Relaxed surfaces of NiCd4 (Im-3m)

Miller indices refer to the conventional cell with roughly a = 6.0 Å. A slab's termination, or an adsorbate's site, needn't be the most stable one. Unless it was free, the lattice is the bulk crystal's, which may come from another functional.

A (110) slab (32 Cd and 8 Ni atoms), relaxed in r2SCAN:
40
Lattice="6.0207 0 0 0 8.5146 0 0 0 31.4092" pbc="T T F"
Cd 1.394 0 7.26
Cd 4.627 0 7.26
Ni 3.01 0 9.251
Cd 1.525 2.207 9.297
Cd 4.495 2.207 9.297
Cd 1.525 6.308 9.297
Cd 4.495 6.308 9.297
Ni 0 4.257 9.495
Cd 1.504 0 11.405
Cd 4.517 0 11.405
Cd 1.545 4.257 11.491
Cd 4.476 4.257 11.491
Ni 0 0 13.537
Cd 1.505 2.123 13.578
Cd 4.516 2.123 13.578
Ni 3.01 4.257 13.624
Cd 1.505 6.391 13.578
Cd 4.516 6.391 13.578
Cd 1.498 0 15.681
Cd 4.522 0 15.681
Cd 1.498 4.257 15.728
Cd 4.522 4.257 15.728
Ni 3.01 0 17.785
Cd 1.505 2.134 17.832
Cd 4.516 2.134 17.832
Cd 1.505 6.38 17.832
Cd 4.516 6.38 17.832
Ni 0 4.257 17.873
Cd 1.545 0 19.918
Cd 4.476 0 19.918
Cd 1.504 4.257 20.005
Cd 4.517 4.257 20.005
Ni 0 0 21.914
Cd 1.525 2.051 22.113
Cd 4.495 2.051 22.113
Cd 1.525 6.464 22.113
Cd 4.495 6.464 22.113
Ni 3.01 4.257 22.158
Cd 1.394 4.257 24.149
Cd 4.627 4.257 24.149

A (110) slab (16 Cd and 4 Ni atoms), relaxed in r2SCAN with the first 10 atoms held:
20
Lattice="5.2141 0 0 -1.738 4.9159 0 0 0 29.2806" pbc="T T F"
Cd 2.607 0 11.447
Cd -0.869 2.458 11.447
Ni 1.738 2.458 11.447
Cd 0.869 1.229 13.576
Cd 2.607 3.687 13.576
Ni 0 0 15.705
Cd 2.607 0 15.705
Cd -0.869 2.458 15.705
Cd 0.869 1.229 17.833
Cd 2.607 3.687 17.833
Cd 2.607 0 7.163
Cd -0.869 2.458 7.163
Ni 0 0 7.3
Cd 0.884 1.25 9.324
Cd 2.592 3.666 9.324
Cd 2.607 0 19.917
Cd -0.869 2.458 19.917
Ni 1.738 2.458 19.984
Cd 0.81 1.146 22.025
Cd 2.666 3.77 22.025

A (411) slab (64 Cd and 16 Ni atoms), relaxed in r2SCAN with the first 26 atoms held:
80
Lattice="9.9843 0 0 -2.723 15.4035 0 0 0 25.7328" pbc="T T F"
Cd -0.454 2.567 11.447
Cd 1.361 6.418 11.447
Ni 6.354 6.418 11.447
Cd 3.177 10.269 11.447
Ni 0 14.12 11.447
Cd 4.992 14.12 11.447
Cd 2.269 3.637 12.157
Cd 4.084 7.488 12.157
Cd 5.9 11.339 12.157
Cd -2.269 15.19 12.157
Cd 3.177 0.856 12.866
Ni 8.169 0.856 12.866
Cd 4.992 4.707 12.866
Ni 1.815 8.557 12.866
Cd 6.807 8.557 12.866
Cd -1.361 12.408 12.866
Cd 5.9 1.925 13.576
Cd 7.715 5.776 13.576
Cd -0.454 9.627 13.576
Cd 1.361 13.478 13.576
Ni 3.631 2.995 14.286
Cd 8.623 2.995 14.286
Cd 0.454 6.846 14.286
Cd 2.269 10.697 14.286
Ni 7.261 10.697 14.286
Cd 4.084 14.548 14.286
Cd -0.071 7.763 7.698
Cd 1.19 10.576 7.721
Cd -0.333 4.938 7.813
Cd 3.243 12.523 7.794
Cd 7.899 2.691 8.232
Cd 3.793 15.31 8.222
Cd 2.303 6.223 8.639
Cd 3.887 9.691 8.625
Cd 0.719 2.098 8.729
Cd 6.045 13.529 8.7
Ni 5.457 2.162 8.768
Ni -0.97 9.848 8.766
Cd 3.272 3.363 9.244
Cd 6.704 10.751 9.24
Cd 4.901 7.145 9.358
Cd -1.473 14.779 9.388
Cd 3.933 0.399 9.841
Ni 8.877 0.522 9.752
Cd 5.934 4.441 9.841
Cd 7.646 8.037 9.896
Cd -0.528 12.073 9.899
Ni 0.976 4.327 10.011
Ni 4.514 11.915 10.017
Cd 2.247 13.036 10.747
Cd 8.649 5.361 10.772
Cd 0.44 9.216 10.765
Cd 6.672 1.547 10.875
Cd 3.313 7.868 14.858
Cd 9.543 0.197 14.968
Cd 1.335 4.052 14.963
Cd 5.014 11.781 14.987
Ni 9.008 5.086 15.722
Ni 2.747 12.901 15.716
Cd 2.339 1.375 15.835
Cd -2.194 12.744 15.833
Cd 4.051 4.972 15.892
Cd 6.051 9.015 15.892
Ni 1.107 8.891 15.981
Cd -1.249 10.038 16.344
Cd 5.083 2.268 16.374
Cd 6.712 6.05 16.49
Cd 0.558 14.065 16.495
Cd -0.72 7.316 17.003
Ni 4.528 7.251 16.965
Cd 1.216 11.287 17.034
Ni -1.752 14.968 16.966
Cd 7.681 3.19 17.093
Cd 3.377 15.126 17.108
Cd 2.085 6.722 17.497
Cd 3.469 9.507 17.512
Cd 0.33 4.479 17.924
Cd 4.015 12.295 17.942
Cd 0.072 1.652 18.03
Cd 6.071 14.241 18.01

A (211) slab (24 Cd and 6 Ni atoms), relaxed in r2SCAN:
30
Lattice="5.2141 0 0 0 8.5146 0 0 0 29.1277" pbc="T T F"
Cd 3.845 1.974 8.035
Cd 2.541 4.682 8.493
Ni 5.125 4.211 8.56
Cd 3.012 7.755 8.622
Cd 1.15 2.11 9.458
Cd 0.484 6.547 9.544
Ni 1.742 0.021 10.863
Cd 4.37 0.25 11.034
Cd 4.382 4.144 10.96
Cd 2.626 6.373 11.991
Cd 2.454 2.194 12.16
Cd 0.914 8.425 13.347
Ni 3.444 4.296 13.352
Cd 0.843 4.401 13.375
Cd 4.431 2.164 14.509
Cd 4.259 6.421 14.619
Ni 0.032 0.039 15.776
Cd 2.633 0.143 15.753
Cd 2.562 4.168 15.78
Cd 1.022 6.452 16.968
Cd 0.85 2.116 17.137
Cd 4.321 4.507 18.094
Cd 4.308 8.402 18.167
Ni 1.734 4.278 18.265
Cd 2.992 2.29 19.584
Cd 2.326 6.367 19.67
Cd 0.464 3.498 20.506
Cd 0.935 0.425 20.634
Ni 3.566 8.468 20.567
Cd 4.845 6.231 21.092

A (100) slab (40 Cd and 10 Ni atoms), relaxed in r2SCAN:
50
Lattice="6.0207 0 0 0 12.0415 0 0 0 29.4318" pbc="T T F"
Ni 0 0.009 7.41
Cd 1.524 1.581 8.63
Cd 4.496 1.581 8.63
Cd 1.523 10.461 8.61
Cd 4.498 10.461 8.61
Cd 1.468 4.589 8.783
Cd 4.553 4.589 8.783
Cd 1.467 7.457 8.758
Cd 4.553 7.457 8.758
Ni 3.01 3.04 10.194
Ni 3.01 9.002 10.172
Cd 1.507 1.503 11.677
Cd 4.514 1.503 11.677
Cd 1.503 10.545 11.65
Cd 4.518 10.545 11.65
Cd 1.512 4.499 11.786
Cd 4.509 4.499 11.786
Cd 1.509 7.53 11.756
Cd 4.512 7.53 11.756
Ni 0 0.008 13.171
Ni 0 6.012 13.238
Cd 1.505 1.505 14.716
Cd 4.516 1.505 14.716
Cd 1.505 7.526 14.716
Cd 4.516 7.526 14.716
Cd 1.507 10.53 14.658
Cd 4.514 10.53 14.658
Cd 1.503 4.522 14.774
Cd 4.517 4.522 14.774
Ni 3.01 9.039 16.193
Ni 3.01 3.003 16.261
Cd 1.498 10.553 17.646
Cd 4.523 10.553 17.646
Cd 1.502 7.522 17.676
Cd 4.519 7.522 17.676
Cd 1.504 1.507 17.755
Cd 4.517 1.507 17.755
Cd 1.508 4.506 17.781
Cd 4.513 4.506 17.781
Ni 0 12.012 19.238
Ni 0 6.05 19.26
Cd 1.543 10.463 20.648
Cd 4.478 10.463 20.648
Cd 1.543 7.595 20.674
Cd 4.478 7.595 20.674
Cd 1.486 1.43 20.801
Cd 4.535 1.43 20.801
Cd 1.488 4.591 20.822
Cd 4.533 4.591 20.822
Ni 3.01 3.001 22.022
